Relaxed point defects in WS2 (P63/mmc)

Each is one defect in a periodic cell, named by the atoms that it adds and removes. Nearby atoms may have rearranged, and its site needn't be the most stable one. Unless it was free, the lattice is the bulk crystal's, which may come from another functional.

Zr in place of one W atom (S76W37Zr), relaxed in r2SCAN+rVV10:
114
Lattice="-11.0948 -8.2358 0 -12.6798 5.4905 0 -6.3399 0 -12.4916" pbc="T T T"
S -15.74 -7.378 -10.952
S -17.43 -4.452 -10.951
S -8.024 0.856 -10.953
S -23.751 -4.581 -10.934
S -20.588 -4.579 -10.92
S -14.27 -4.582 -10.919
S -9.544 -1.86 -10.934
S -25.309 -1.847 -10.932
S -22.17 -1.832 -10.932
S -19.025 -1.779 -10.932
S -15.839 -1.785 -10.933
S -12.691 -1.843 -10.935
S -23.782 0.903 -10.934
S -20.608 0.933 -10.933
S -17.434 0.936 -10.933
S -14.26 0.915 -10.939
S -11.133 0.899 -10.933
S -15.81 3.634 -10.931
S -19.017 3.674 -10.92
Zr -17.427 -6.405 -9.373
W -14.205 -6.43 -9.371
W -25.327 -3.674 -9.372
W -22.165 -3.667 -9.372
W -12.688 -3.672 -9.372
W -19.019 -3.597 -9.371
W -15.84 -3.601 -9.371
W -23.748 -0.922 -9.371
W -20.606 -0.888 -9.372
W -17.43 -0.885 -9.371
W -14.256 -0.901 -9.372
W -11.116 -0.931 -9.373
W -7.971 -0.948 -9.374
W -22.205 1.817 -9.373
W -15.834 1.82 -9.372
W -12.69 1.828 -9.373
W -9.558 1.805 -9.374
W -19.019 1.852 -9.373
W -17.384 4.544 -9.372
S -15.742 -7.379 -7.792
S -20.588 -4.581 -7.825
S -14.269 -4.582 -7.823
S -11.101 -4.587 -7.81
S -17.431 -4.455 -7.792
S -9.544 -1.859 -7.812
S -25.309 -1.847 -7.811
S -22.169 -1.832 -7.811
S -19.025 -1.78 -7.812
S -15.839 -1.785 -7.81
S -12.69 -1.843 -7.809
S -20.608 0.934 -7.811
S -17.435 0.936 -7.811
S -14.26 0.915 -7.805
S -11.133 0.898 -7.812
S -8.026 0.855 -7.794
S -15.811 3.634 -7.813
S -19.019 3.674 -7.826
S -12.656 3.654 -7.81
S -17.434 -6.404 -4.687
S -14.263 -6.405 -4.685
S -11.094 -6.403 -4.683
S -22.189 -3.658 -4.684
S -19.019 -3.658 -4.686
S -15.849 -3.659 -4.685
S -12.679 -3.659 -4.684
S -9.51 -3.659 -4.684
S -20.604 -0.913 -4.685
S -17.434 -0.914 -4.686
S -14.264 -0.914 -4.684
S -11.094 -0.913 -4.684
S -7.924 -0.913 -4.686
S -4.754 -0.914 -4.686
S -19.019 1.833 -4.686
S -15.849 1.832 -4.685
S -12.679 1.832 -4.683
S -9.51 1.832 -4.686
S -14.264 4.578 -4.685
W -12.68 -7.319 -3.123
W -20.605 -4.573 -3.124
W -17.435 -4.574 -3.125
W -14.265 -4.575 -3.124
W -11.095 -4.574 -3.122
W -7.924 -4.574 -3.124
W -22.19 -1.828 -3.123
W -19.02 -1.829 -3.125
W -15.85 -1.83 -3.124
W -12.68 -1.829 -3.123
W -9.51 -1.829 -3.124
W -6.339 -1.829 -3.125
W -17.435 0.916 -3.126
W -14.265 0.916 -3.123
W -11.095 0.917 -3.123
W -7.925 0.917 -3.126
W -4.755 0.916 -3.125
W -15.85 3.662 -3.124
W -12.68 3.663 -3.123
S -14.266 -6.405 -1.563
S -11.095 -6.405 -1.561
S -22.19 -3.658 -1.562
S -19.02 -3.659 -1.564
S -15.85 -3.66 -1.563
S -12.68 -3.659 -1.562
S -9.509 -3.659 -1.562
S -6.34 -3.66 -1.564
S -20.604 -0.913 -1.563
S -17.435 -0.914 -1.564
S -14.266 -0.915 -1.563
S -11.095 -0.914 -1.563
S -7.925 -0.913 -1.565
S -4.755 -0.914 -1.564
S -15.851 1.831 -1.564
S -12.681 1.833 -1.563
S -9.51 1.832 -1.564
S -6.34 1.831 -1.565
S -14.266 4.577 -1.562

Zr in place of one W atom (S76W37Zr, charge -2), loosely relaxed in r2SCAN+rVV10:
114
Lattice="-11.0948 -8.2358 0 -12.6798 5.4905 0 -6.3399 0 -12.4916" pbc="T T T"
S -15.759 -7.374 -10.972
S -17.434 -4.472 -10.973
S -8.015 0.861 -10.974
S -23.759 -4.584 -10.935
S -20.595 -4.58 -10.925
S -14.273 -4.583 -10.925
S -9.536 -1.851 -10.936
S -25.329 -1.845 -10.936
S -22.176 -1.833 -10.934
S -19.024 -1.798 -10.936
S -15.847 -1.802 -10.938
S -12.692 -1.841 -10.935
S -23.784 0.903 -10.933
S -20.61 0.928 -10.933
S -17.435 0.93 -10.934
S -14.263 0.914 -10.939
S -11.12 0.901 -10.937
S -15.824 3.643 -10.937
S -19.021 3.669 -10.924
Zr -17.434 -6.405 -9.373
W -14.22 -6.421 -9.372
W -25.336 -3.673 -9.372
W -22.177 -3.663 -9.372
W -12.686 -3.668 -9.371
W -19.029 -3.615 -9.372
W -15.838 -3.616 -9.372
W -23.757 -0.927 -9.372
W -20.603 -0.894 -9.372
W -17.433 -0.892 -9.372
W -14.265 -0.905 -9.371
W -11.115 -0.928 -9.371
W -7.959 -0.947 -9.372
W -22.208 1.821 -9.371
W -19.02 1.84 -9.372
W -15.837 1.825 -9.372
W -12.686 1.822 -9.371
W -9.55 1.816 -9.372
W -17.4 4.544 -9.372
S -15.76 -7.373 -7.772
S -20.595 -4.58 -7.818
S -14.272 -4.583 -7.818
S -11.104 -4.588 -7.81
S -17.434 -4.473 -7.772
S -9.536 -1.851 -7.807
S -25.329 -1.845 -7.807
S -22.175 -1.833 -7.81
S -19.023 -1.798 -7.807
S -15.847 -1.802 -7.806
S -12.692 -1.841 -7.808
S -20.609 0.928 -7.81
S -17.435 0.93 -7.809
S -14.263 0.914 -7.804
S -11.12 0.901 -7.806
S -8.014 0.861 -7.77
S -15.824 3.643 -7.807
S -19.02 3.669 -7.819
S -12.664 3.652 -7.809
S -17.435 -6.405 -4.691
S -14.264 -6.404 -4.687
S -11.095 -6.405 -4.684
S -22.19 -3.658 -4.686
S -19.022 -3.659 -4.687
S -15.849 -3.66 -4.688
S -12.679 -3.66 -4.686
S -9.511 -3.66 -4.685
S -20.606 -0.915 -4.686
S -17.435 -0.915 -4.686
S -14.264 -0.914 -4.686
S -11.094 -0.915 -4.687
S -7.924 -0.916 -4.687
S -4.755 -0.915 -4.687
S -19.02 1.831 -4.687
S -15.85 1.831 -4.686
S -12.68 1.831 -4.687
S -9.51 1.832 -4.687
S -14.265 4.578 -4.686
W -12.681 -7.32 -3.121
W -20.606 -4.575 -3.123
W -17.436 -4.575 -3.126
W -14.266 -4.575 -3.124
W -11.095 -4.575 -3.121
W -7.925 -4.575 -3.123
W -22.191 -1.83 -3.121
W -19.021 -1.83 -3.123
W -15.851 -1.831 -3.124
W -12.68 -1.83 -3.123
W -9.51 -1.83 -3.123
W -6.34 -1.83 -3.123
W -17.436 0.915 -3.123
W -14.265 0.916 -3.124
W -11.095 0.915 -3.124
W -7.925 0.915 -3.126
W -4.755 0.916 -3.126
W -15.85 3.661 -3.124
W -12.681 3.661 -3.124
S -14.265 -6.404 -1.56
S -11.095 -6.405 -1.556
S -22.19 -3.66 -1.56
S -19.019 -3.66 -1.561
S -15.85 -3.66 -1.561
S -12.681 -3.66 -1.56
S -9.509 -3.659 -1.559
S -6.34 -3.659 -1.56
S -20.604 -0.914 -1.559
S -17.434 -0.914 -1.561
S -14.265 -0.914 -1.561
S -11.094 -0.914 -1.561
S -7.924 -0.913 -1.561
S -4.754 -0.913 -1.561
S -15.849 1.832 -1.561
S -12.679 1.831 -1.56
S -9.509 1.831 -1.562
S -6.34 1.832 -1.563
S -14.264 4.576 -1.56

Zr in place of one W atom (S76W37Zr, charge -1, atomic moments summing to 0.8 μB), loosely relaxed in r2SCAN+rVV10:
114
Lattice="-11.0948 -8.2358 0 -12.6798 5.4905 0 -6.3399 0 -12.4916" pbc="T T T"
S -15.746 -7.375 -10.957
S -17.431 -4.46 -10.956
S -8.021 0.858 -10.958
S -23.749 -4.584 -10.934
S -20.587 -4.58 -10.921
S -14.273 -4.583 -10.921
S -9.543 -1.856 -10.934
S -25.315 -1.848 -10.933
S -22.169 -1.833 -10.932
S -19.022 -1.784 -10.932
S -15.845 -1.789 -10.934
S -12.695 -1.844 -10.935
S -23.784 0.902 -10.932
S -20.608 0.934 -10.932
S -17.435 0.938 -10.933
S -14.262 0.915 -10.939
S -11.127 0.897 -10.933
S -15.813 3.64 -10.933
S -19.018 3.675 -10.921
Zr -17.429 -6.405 -9.37
W -14.204 -6.427 -9.37
W -25.325 -3.676 -9.37
W -22.167 -3.665 -9.37
W -12.687 -3.67 -9.37
W -19.022 -3.599 -9.37
W -15.837 -3.601 -9.37
W -23.747 -0.924 -9.37
W -20.604 -0.886 -9.37
W -17.431 -0.88 -9.37
W -14.259 -0.9 -9.37
W -11.12 -0.932 -9.37
W -7.969 -0.95 -9.371
W -22.208 1.818 -9.37
W -15.834 1.824 -9.37
W -12.688 1.826 -9.37
W -9.558 1.811 -9.371
W -19.019 1.85 -9.37
W -17.387 4.543 -9.371
S -15.747 -7.375 -7.784
S -20.588 -4.581 -7.819
S -14.272 -4.583 -7.819
S -11.103 -4.588 -7.808
S -17.431 -4.461 -7.784
S -9.543 -1.856 -7.807
S -25.314 -1.848 -7.808
S -22.169 -1.833 -7.809
S -19.022 -1.784 -7.808
S -15.845 -1.789 -7.806
S -12.695 -1.844 -7.806
S -20.608 0.934 -7.808
S -17.435 0.939 -7.807
S -14.262 0.916 -7.802
S -11.127 0.897 -7.807
S -8.021 0.858 -7.782
S -15.813 3.64 -7.808
S -19.018 3.676 -7.82
S -12.655 3.652 -7.807
S -17.434 -6.405 -4.688
S -14.264 -6.404 -4.686
S -11.094 -6.404 -4.684
S -22.189 -3.658 -4.685
S -19.02 -3.659 -4.686
S -15.849 -3.66 -4.686
S -12.679 -3.66 -4.685
S -9.51 -3.659 -4.685
S -20.605 -0.914 -4.685
S -17.434 -0.915 -4.686
S -14.264 -0.914 -4.685
S -11.094 -0.914 -4.685
S -7.924 -0.915 -4.686
S -4.754 -0.914 -4.686
S -19.019 1.832 -4.686
S -15.849 1.831 -4.685
S -12.679 1.832 -4.685
S -9.51 1.832 -4.686
S -14.265 4.578 -4.686
W -12.68 -7.32 -3.122
W -20.606 -4.574 -3.123
W -17.435 -4.575 -3.125
W -14.265 -4.575 -3.123
W -11.095 -4.575 -3.121
W -7.925 -4.575 -3.124
W -22.19 -1.829 -3.122
W -19.02 -1.83 -3.124
W -15.85 -1.831 -3.124
W -12.68 -1.83 -3.123
W -9.51 -1.83 -3.123
W -6.34 -1.83 -3.123
W -17.435 0.915 -3.124
W -14.265 0.915 -3.123
W -11.095 0.916 -3.123
W -7.925 0.916 -3.125
W -4.755 0.916 -3.124
W -15.85 3.661 -3.123
W -12.68 3.661 -3.123
S -14.265 -6.404 -1.56
S -11.094 -6.405 -1.558
S -22.19 -3.659 -1.56
S -19.019 -3.659 -1.561
S -15.85 -3.66 -1.561
S -12.68 -3.659 -1.56
S -9.509 -3.659 -1.56
S -6.339 -3.66 -1.561
S -20.604 -0.914 -1.56
S -17.434 -0.914 -1.561
S -14.265 -0.915 -1.561
S -11.094 -0.914 -1.56
S -7.924 -0.914 -1.562
S -4.754 -0.913 -1.561
S -15.849 1.831 -1.561
S -12.68 1.832 -1.561
S -9.509 1.831 -1.562
S -6.34 1.831 -1.562
S -14.264 4.576 -1.56

Bi in place of one S atom (BiS75W38, charge -1), relaxed in r2SCAN+rVV10:
114
Lattice="-11.0948 -8.2358 0 -12.6798 5.4905 0 -6.3399 0 -12.4916" pbc="T T T"
S -15.846 -7.324 -10.924
S -23.776 -4.577 -10.911
S -20.611 -4.572 -10.92
S -17.435 -4.573 -10.924
S -14.258 -4.572 -10.92
S -25.353 -1.833 -10.915
S -22.19 -1.829 -10.908
S -19.022 -1.825 -10.914
S -15.848 -1.824 -10.915
S -12.679 -1.831 -10.908
S -9.514 -1.837 -10.914
S -23.773 0.914 -10.908
S -20.606 0.913 -10.907
S -17.434 0.912 -10.909
S -14.264 0.914 -10.91
S -11.103 0.913 -10.917
S -7.928 0.911 -10.924
S -19.02 3.651 -10.92
S -15.845 3.653 -10.915
W -17.434 -6.407 -9.366
W -14.257 -6.403 -9.363
W -19.024 -3.657 -9.362
W -15.843 -3.656 -9.362
W -7.925 -0.923 -9.362
W -9.516 1.832 -9.364
W -17.433 4.567 -9.363
W -25.359 -3.661 -9.349
W -22.191 -3.659 -9.348
W -12.677 -3.66 -9.346
W -23.773 -0.915 -9.344
W -20.604 -0.915 -9.344
W -17.434 -0.917 -9.347
W -14.263 -0.914 -9.346
W -11.093 -0.915 -9.348
W -22.189 1.829 -9.344
W -19.019 1.827 -9.347
W -15.848 1.828 -9.346
W -12.68 1.83 -9.347
S -15.837 -7.33 -7.817
S -20.604 -4.577 -7.792
S -17.434 -4.563 -7.816
S -14.266 -4.577 -7.791
S -11.095 -4.576 -7.78
S -25.362 -1.83 -7.787
S -22.19 -1.832 -7.781
S -19.02 -1.835 -7.786
S -15.848 -1.834 -7.787
S -12.677 -1.83 -7.783
S -9.507 -1.83 -7.787
S -20.603 0.914 -7.78
S -17.434 0.911 -7.782
S -14.264 0.914 -7.782
S -11.093 0.917 -7.788
S -7.936 0.908 -7.817
S -19.019 3.659 -7.791
S -15.852 3.659 -7.788
S -12.681 3.661 -7.784
Bi -17.438 -6.408 -5.125
S -14.252 -6.408 -4.607
S -11.095 -6.406 -4.616
S -22.195 -3.659 -4.614
S -12.676 -3.658 -4.615
S -9.509 -3.662 -4.616
S -19.025 -3.649 -4.607
S -15.845 -3.649 -4.606
S -20.605 -0.917 -4.615
S -17.434 -0.919 -4.607
S -14.263 -0.916 -4.613
S -11.093 -0.914 -4.607
S -7.933 -0.925 -4.606
S -4.748 -0.927 -4.607
S -19.02 1.824 -4.614
S -15.851 1.827 -4.613
S -12.682 1.83 -4.612
S -9.523 1.829 -4.604
S -14.268 4.575 -4.608
W -14.255 -4.57 -3.05
W -11.092 -4.577 -3.054
W -7.927 -4.58 -3.053
W -22.193 -1.829 -3.054
W -12.678 -1.83 -3.051
W -17.436 0.91 -3.051
W -14.266 0.913 -3.051
W -12.684 3.66 -3.051
W -12.671 -7.321 -3.043
W -20.616 -4.57 -3.049
W -17.436 -4.535 -3.035
W -19.026 -1.824 -3.043
W -15.843 -1.823 -3.041
W -9.514 -1.842 -3.043
W -6.342 -1.844 -3.05
W -11.107 0.915 -3.041
W -7.96 0.893 -3.036
W -4.72 0.892 -3.037
W -15.847 3.648 -3.042
S -14.247 -6.393 -1.482
S -11.089 -6.403 -1.489
S -22.196 -3.657 -1.489
S -19.04 -3.652 -1.48
S -15.829 -3.652 -1.48
S -12.673 -3.659 -1.489
S -9.51 -3.669 -1.488
S -6.341 -3.668 -1.489
S -20.611 -0.912 -1.488
S -17.434 -0.913 -1.484
S -14.257 -0.912 -1.486
S -11.097 -0.918 -1.486
S -7.923 -0.938 -1.48
S -4.758 -0.939 -1.48
S -15.849 1.82 -1.486
S -12.688 1.833 -1.486
S -9.528 1.842 -1.48
S -6.339 1.83 -1.54
S -14.263 4.573 -1.485

Bi in place of one S atom (BiS75W38, charge +1, atomic moments summing to 1.8 μB), relaxed in r2SCAN+rVV10:
114
Lattice="-11.0948 -8.2358 0 -12.6798 5.4905 0 -6.3399 0 -12.4916" pbc="T T T"
S -15.845 -7.326 -10.908
S -23.779 -4.577 -10.885
S -20.618 -4.57 -10.902
S -17.436 -4.57 -10.911
S -14.255 -4.572 -10.9
S -25.352 -1.834 -10.89
S -22.193 -1.829 -10.883
S -19.025 -1.821 -10.894
S -15.847 -1.822 -10.893
S -12.681 -1.831 -10.884
S -9.52 -1.841 -10.894
S -23.774 0.912 -10.883
S -20.608 0.911 -10.884
S -17.435 0.912 -10.885
S -14.267 0.914 -10.883
S -11.11 0.912 -10.895
S -7.934 0.909 -10.913
S -19.021 3.646 -10.902
S -15.845 3.651 -10.891
W -17.439 -6.408 -9.36
W -7.929 -0.927 -9.35
W -9.521 1.831 -9.351
W -14.26 -6.404 -9.345
W -25.364 -3.662 -9.326
W -22.195 -3.661 -9.328
W -19.029 -3.657 -9.349
W -15.844 -3.658 -9.348
W -12.679 -3.662 -9.326
W -23.776 -0.917 -9.323
W -20.608 -0.917 -9.324
W -17.437 -0.919 -9.328
W -14.266 -0.916 -9.325
W -11.097 -0.916 -9.329
W -22.192 1.827 -9.324
W -19.022 1.825 -9.328
W -15.852 1.827 -9.324
W -12.685 1.829 -9.325
W -17.438 4.565 -9.346
S -15.847 -7.327 -7.807
S -20.604 -4.58 -7.78
S -17.438 -4.565 -7.811
S -14.27 -4.578 -7.777
S -11.097 -4.576 -7.762
S -25.368 -1.829 -7.769
S -22.192 -1.834 -7.763
S -19.021 -1.839 -7.772
S -15.851 -1.838 -7.772
S -12.679 -1.831 -7.765
S -9.508 -1.829 -7.773
S -20.606 0.913 -7.764
S -17.439 0.91 -7.765
S -14.267 0.913 -7.762
S -11.093 0.917 -7.773
S -7.941 0.906 -7.815
S -19.024 3.66 -7.778
S -15.859 3.661 -7.77
S -12.684 3.661 -7.764
Bi -17.469 -6.403 -5.192
S -14.28 -6.386 -4.586
S -11.098 -6.405 -4.618
S -22.179 -3.664 -4.618
S -18.989 -3.678 -4.597
S -12.684 -3.659 -4.604
S -9.512 -3.661 -4.612
S -15.83 -3.646 -4.597
S -20.597 -0.92 -4.621
S -17.429 -0.912 -4.613
S -14.262 -0.908 -4.613
S -11.096 -0.917 -4.605
S -7.939 -0.927 -4.597
S -4.78 -0.882 -4.587
S -19.022 1.84 -4.611
S -15.854 1.844 -4.621
S -12.674 1.833 -4.619
S -9.5 1.816 -4.595
S -14.27 4.584 -4.615
W -12.677 -7.316 -3.05
W -11.092 -4.578 -3.054
W -7.925 -4.58 -3.059
W -22.186 -1.831 -3.065
W -19.014 -1.827 -3.053
W -17.433 0.922 -3.06
W -14.265 0.928 -3.062
W -15.854 3.668 -3.053
W -12.679 3.664 -3.063
W -20.598 -4.582 -3.049
W -17.387 -4.556 -3.009
W -14.265 -4.559 -3.031
W -15.841 -1.814 -3.044
W -12.679 -1.824 -3.049
W -9.518 -1.841 -3.038
W -6.358 -1.826 -3.039
W -11.101 0.914 -3.046
W -7.943 0.876 -3.011
W -4.753 0.939 -2.994
S -14.247 -6.4 -1.465
S -11.086 -6.411 -1.499
S -22.189 -3.659 -1.505
S -19.021 -3.656 -1.485
S -12.667 -3.653 -1.487
S -9.51 -3.678 -1.491
S -6.341 -3.668 -1.499
S -15.829 -3.628 -1.46
S -20.604 -0.919 -1.502
S -17.438 -0.903 -1.496
S -14.26 -0.893 -1.494
S -11.104 -0.914 -1.486
S -7.936 -0.949 -1.462
S -4.756 -0.918 -1.475
S -15.851 1.838 -1.501
S -12.687 1.84 -1.499
S -9.529 1.838 -1.478
S -6.35 1.835 -1.487
S -14.262 4.575 -1.501

Bi in place of one S atom (BiS75W38, atomic moments summing to 0.9 μB), relaxed in r2SCAN+rVV10:
114
Lattice="-11.0948 -8.2358 0 -12.6798 5.4905 0 -6.3399 0 -12.4916" pbc="T T T"
S -15.848 -7.326 -10.932
S -23.779 -4.577 -10.917
S -20.615 -4.572 -10.928
S -17.437 -4.573 -10.932
S -14.26 -4.574 -10.929
S -25.355 -1.834 -10.923
S -22.193 -1.829 -10.916
S -19.024 -1.826 -10.922
S -15.849 -1.826 -10.922
S -12.682 -1.832 -10.917
S -9.518 -1.839 -10.925
S -23.776 0.912 -10.917
S -20.608 0.911 -10.917
S -17.436 0.91 -10.916
S -14.268 0.912 -10.916
S -11.107 0.912 -10.924
S -7.932 0.909 -10.934
S -19.022 3.648 -10.93
S -15.847 3.652 -10.922
W -17.438 -6.408 -9.377
W -14.259 -6.403 -9.371
W -25.363 -3.662 -9.357
W -22.194 -3.661 -9.357
W -19.029 -3.658 -9.371
W -15.844 -3.659 -9.371
W -12.679 -3.662 -9.356
W -23.776 -0.917 -9.354
W -20.607 -0.916 -9.354
W -17.436 -0.919 -9.356
W -14.265 -0.916 -9.354
W -11.096 -0.916 -9.358
W -7.928 -0.928 -9.374
W -22.192 1.827 -9.355
W -19.021 1.825 -9.357
W -15.851 1.826 -9.354
W -12.684 1.829 -9.355
W -9.521 1.832 -9.374
W -17.437 4.564 -9.372
S -15.841 -7.331 -7.828
S -20.608 -4.578 -7.802
S -17.438 -4.564 -7.828
S -14.266 -4.578 -7.8
S -11.096 -4.577 -7.792
S -25.364 -1.83 -7.797
S -22.192 -1.832 -7.791
S -19.022 -1.836 -7.796
S -15.85 -1.836 -7.797
S -12.679 -1.832 -7.793
S -9.509 -1.832 -7.799
S -20.606 0.913 -7.792
S -17.438 0.91 -7.793
S -14.267 0.913 -7.791
S -11.096 0.916 -7.799
S -7.944 0.903 -7.833
S -19.023 3.657 -7.802
S -15.856 3.659 -7.797
S -12.684 3.66 -7.793
Bi -17.461 -6.414 -5.194
S -14.259 -6.389 -4.593
S -11.09 -6.408 -4.614
S -22.18 -3.666 -4.613
S -18.991 -3.688 -4.593
S -15.827 -3.653 -4.598
S -12.677 -3.66 -4.605
S -9.508 -3.664 -4.613
S -20.593 -0.923 -4.618
S -17.427 -0.915 -4.613
S -14.26 -0.91 -4.612
S -11.095 -0.918 -4.606
S -7.941 -0.925 -4.608
S -4.77 -0.881 -4.591
S -19.018 1.836 -4.613
S -15.852 1.841 -4.617
S -12.678 1.831 -4.614
S -9.518 1.819 -4.605
S -14.265 4.581 -4.611
W -11.088 -4.579 -3.05
W -7.921 -4.581 -3.056
W -22.182 -1.833 -3.057
W -19.01 -1.833 -3.051
W -17.432 0.919 -3.056
W -14.266 0.923 -3.055
W -12.678 3.661 -3.055
W -12.67 -7.318 -3.044
W -20.602 -4.591 -3.046
W -17.381 -4.568 -3.008
W -14.258 -4.567 -3.032
W -15.839 -1.819 -3.042
W -12.678 -1.827 -3.047
W -9.515 -1.842 -3.04
W -6.356 -1.824 -3.046
W -11.103 0.912 -3.042
W -7.95 0.888 -3.028
W -4.735 0.95 -3.003
W -15.851 3.667 -3.049
S -14.239 -6.399 -1.461
S -11.079 -6.408 -1.49
S -22.185 -3.662 -1.495
S -19.013 -3.664 -1.481
S -12.664 -3.654 -1.483
S -9.504 -3.673 -1.488
S -6.338 -3.661 -1.496
S -15.827 -3.637 -1.458
S -20.596 -0.92 -1.494
S -17.433 -0.908 -1.491
S -14.257 -0.901 -1.486
S -11.097 -0.918 -1.483
S -7.93 -0.937 -1.47
S -4.757 -0.913 -1.479
S -15.851 1.837 -1.492
S -12.685 1.835 -1.489
S -9.525 1.834 -1.475
S -6.349 1.828 -1.491
S -14.261 4.573 -1.491
